Relaxed structures from a DFT study of AlClF2 adsorbed on Al/Ir-terminated IrAl(110)

They can include metastable forms and reference structures, such as a clean host or a free molecule. Learned potentials proposed many of the starting structures, and made any amorphous part.

A slab (Al33ClF2Ir32), relaxed in rev-vdW-DF2 with the first 32 atoms held:
68
Lattice="10.4141 0 0 -3.4714 9.8185 0 0 0 22.5" pbc="T T F"
Ir 0.868 1.227 6
Al 3.471 1.227 6
Ir 6.075 1.227 6
Al 8.678 1.227 6
Al 0 3.682 6
Ir 2.603 3.682 6
Al 5.207 3.682 6
Ir 7.81 3.682 6
Ir -0.868 6.136 6
Al 1.736 6.136 6
Ir 4.339 6.136 6
Al 6.943 6.136 6
Al -1.736 8.591 6
Ir 0.868 8.591 6
Al 3.471 8.591 6
Ir 6.075 8.591 6
Al 0 0 8.126
Ir 2.603 0 8.126
Al 5.207 0 8.126
Ir 7.81 0 8.126
Ir -0.868 2.455 8.126
Al 1.736 2.455 8.126
Ir 4.339 2.455 8.126
Al 6.943 2.455 8.126
Al -1.736 4.909 8.126
Ir 0.868 4.909 8.126
Al 3.471 4.909 8.126
Ir 6.075 4.909 8.126
Ir -2.603 7.364 8.126
Al 0 7.364 8.126
Ir 2.603 7.364 8.126
Al 5.207 7.364 8.126
Ir 0.868 1.223 10.201
Ir 6.085 1.224 10.188
Ir 2.589 3.69 10.207
Ir 7.813 3.679 10.195
Ir -0.853 6.12 10.194
Ir 4.316 6.152 10.22
Ir 0.888 8.575 10.213
Ir 6.074 8.595 10.196
Al 3.469 1.227 10.252
Al 8.684 1.231 10.261
Al -0.007 3.665 10.268
Al 5.199 3.692 10.279
Al 1.748 6.131 10.308
Al 6.944 6.139 10.256
Al -1.734 8.587 10.273
Al 3.48 8.595 10.293
Ir 2.634 0 12.266
Ir 7.842 0.033 12.273
Ir 4.336 2.428 12.253
Ir 9.545 2.442 12.276
Ir 0.874 4.917 12.347
Ir 6.104 4.926 12.266
Ir 7.801 7.348 12.267
Ir 2.656 7.332 12.358
Al 5.231 0.014 12.452
Al 1.741 2.467 12.51
Al 6.939 2.475 12.512
Al -0.05 7.347 12.455
Al 5.231 7.37 12.504
Al -3.437 9.81 12.525
Al -1.704 4.912 12.551
Al 3.554 4.828 12.771
F 3.254 4.811 14.637
Al 1.52 5.355 14.668
Cl 2.099 7.565 14.845
F 0.81 4.899 16.096

A slab (Al33ClF2Ir32), relaxed in rev-vdW-DF2 with the first 32 atoms held:
68
Lattice="10.4141 0 0 -3.4714 9.8185 0 0 0 22.5" pbc="T T F"
Ir 0.868 1.227 6
Al 3.471 1.227 6
Ir 6.075 1.227 6
Al 8.678 1.227 6
Al 0 3.682 6
Ir 2.603 3.682 6
Al 5.207 3.682 6
Ir 7.81 3.682 6
Ir -0.868 6.136 6
Al 1.736 6.136 6
Ir 4.339 6.136 6
Al 6.943 6.136 6
Al -1.736 8.591 6
Ir 0.868 8.591 6
Al 3.471 8.591 6
Ir 6.075 8.591 6
Al 0 0 8.126
Ir 2.603 0 8.126
Al 5.207 0 8.126
Ir 7.81 0 8.126
Ir -0.868 2.455 8.126
Al 1.736 2.455 8.126
Ir 4.339 2.455 8.126
Al 6.943 2.455 8.126
Al -1.736 4.909 8.126
Ir 0.868 4.909 8.126
Al 3.471 4.909 8.126
Ir 6.075 4.909 8.126
Ir -2.603 7.364 8.126
Al 0 7.364 8.126
Ir 2.603 7.364 8.126
Al 5.207 7.364 8.126
Ir 0.854 1.237 10.207
Ir 6.074 1.227 10.196
Ir 2.606 3.683 10.204
Ir 7.828 3.669 10.191
Ir -0.868 6.137 10.196
Ir 4.339 6.137 10.197
Ir 0.867 8.592 10.19
Ir 6.074 8.588 10.204
Al 3.46 1.236 10.271
Al 8.68 1.21 10.278
Al 0.017 3.686 10.278
Al 5.215 3.684 10.264
Al 1.74 6.141 10.266
Al 6.943 6.129 10.264
Al -1.748 8.599 10.27
Al 3.468 8.585 10.265
Ir 2.583 0.013 12.253
Ir 4.345 2.469 12.268
Ir 9.545 2.456 12.316
Ir 0.885 4.929 12.264
Ir 6.079 4.906 12.265
Ir 2.597 7.369 12.275
Ir 7.8 7.354 12.268
Ir 4.325 9.794 12.264
Al 5.191 0.003 12.5
Al 6.964 2.466 12.516
Al 3.482 4.92 12.522
Al 8.674 4.886 12.516
Al -0.008 7.377 12.5
Al 5.201 7.35 12.522
Al 1.772 2.474 12.769
Al 6.935 9.777 12.771
F -0.083 0.266 14.658
Al -0.311 2.063 14.675
F 1.459 2.448 14.657
Cl 9.165 2.725 16.434

A slab (Al33ClF2Ir32), relaxed in rev-vdW-DF2 with the first 32 atoms held:
68
Lattice="10.4141 0 0 -3.4714 9.8185 0 0 0 22.5" pbc="T T F"
Ir 0.868 1.227 6
Al 3.471 1.227 6
Ir 6.075 1.227 6
Al 8.678 1.227 6
Al 0 3.682 6
Ir 2.603 3.682 6
Al 5.207 3.682 6
Ir 7.81 3.682 6
Ir -0.868 6.136 6
Al 1.736 6.136 6
Ir 4.339 6.136 6
Al 6.943 6.136 6
Al -1.736 8.591 6
Ir 0.868 8.591 6
Al 3.471 8.591 6
Ir 6.075 8.591 6
Al 0 0 8.126
Ir 2.603 0 8.126
Al 5.207 0 8.126
Ir 7.81 0 8.126
Ir -0.868 2.455 8.126
Al 1.736 2.455 8.126
Ir 4.339 2.455 8.126
Al 6.943 2.455 8.126
Al -1.736 4.909 8.126
Ir 0.868 4.909 8.126
Al 3.471 4.909 8.126
Ir 6.075 4.909 8.126
Ir -2.603 7.364 8.126
Al 0 7.364 8.126
Ir 2.603 7.364 8.126
Al 5.207 7.364 8.126
Ir 0.867 1.226 10.193
Ir 6.078 1.221 10.198
Ir 2.585 3.691 10.188
Ir 7.809 3.681 10.199
Ir -0.864 6.13 10.186
Ir 4.325 6.15 10.218
Ir 0.889 8.583 10.224
Ir 6.066 8.595 10.195
Al 3.462 1.238 10.274
Al 8.679 1.228 10.27
Al -0.012 3.65 10.26
Al 5.204 3.678 10.269
Al 1.74 6.15 10.271
Al 6.947 6.141 10.262
Al -1.733 8.596 10.278
Al 3.471 8.594 10.313
Ir 2.589 0.049 12.285
Ir 7.827 0.034 12.293
Ir -0.859 2.44 12.279
Ir 4.321 2.456 12.268
Ir 0.823 4.906 12.273
Ir 6.073 4.935 12.264
Ir 7.794 7.374 12.269
Al 3.467 4.865 12.42
Ir 2.527 7.363 12.362
Al 0.022 0.023 12.539
Al 5.209 0.023 12.515
Al 6.934 2.483 12.518
Al -1.742 4.926 12.522
Al -0.07 7.367 12.498
Al 5.214 7.399 12.462
Al 1.762 2.497 12.92
Al 1.195 4.774 14.662
F 1.814 3.067 14.772
Cl 2.873 6.386 14.844
F 0.222 5.025 15.984

A slab (Al33ClF2Ir32), relaxed in rev-vdW-DF2 with the first 32 atoms held:
68
Lattice="10.4141 0 0 -3.4714 9.8185 0 0 0 22.5" pbc="T T F"
Ir 0.868 1.227 6
Al 3.471 1.227 6
Ir 6.075 1.227 6
Al 8.678 1.227 6
Al 0 3.682 6
Ir 2.603 3.682 6
Al 5.207 3.682 6
Ir 7.81 3.682 6
Ir -0.868 6.136 6
Al 1.736 6.136 6
Ir 4.339 6.136 6
Al 6.943 6.136 6
Al -1.736 8.591 6
Ir 0.868 8.591 6
Al 3.471 8.591 6
Ir 6.075 8.591 6
Al 0 0 8.126
Ir 2.603 0 8.126
Al 5.207 0 8.126
Ir 7.81 0 8.126
Ir -0.868 2.455 8.126
Al 1.736 2.455 8.126
Ir 4.339 2.455 8.126
Al 6.943 2.455 8.126
Al -1.736 4.909 8.126
Ir 0.868 4.909 8.126
Al 3.471 4.909 8.126
Ir 6.075 4.909 8.126
Ir -2.603 7.364 8.126
Al 0 7.364 8.126
Ir 2.603 7.364 8.126
Al 5.207 7.364 8.126
Ir 0.867 1.229 10.196
Ir 6.073 1.229 10.196
Ir 2.6 3.683 10.191
Ir 7.81 3.681 10.206
Ir -0.884 6.148 10.207
Ir 4.338 6.137 10.195
Ir 0.868 8.593 10.208
Ir 6.094 8.578 10.193
Al 3.475 1.233 10.265
Al 8.678 1.22 10.262
Al -0.013 3.69 10.273
Al 5.202 3.676 10.264
Al 1.723 6.144 10.27
Al 6.945 6.12 10.281
Al -1.72 8.597 10.277
Al 3.479 8.594 10.263
Ir 2.616 0.024 12.264
Ir 7.814 -0.001 12.264
Ir 9.533 2.441 12.268
Ir 4.329 2.463 12.274
Ir 0.842 4.927 12.257
Ir 6.054 4.887 12.263
Ir 2.608 7.379 12.264
Ir 7.811 7.36 12.324
Al 5.219 0.018 12.511
Al 6.932 2.441 12.522
Al 1.725 2.472 12.5
Al 3.453 4.913 12.498
Al 5.225 7.378 12.518
Al 6.935 9.791 12.516
Al 0.007 7.374 12.74
Al 8.674 4.863 12.772
F 8.504 5.113 14.643
Al -2.251 6.898 14.71
Cl -0.131 7.533 15.198
F 7.152 7.241 15.981
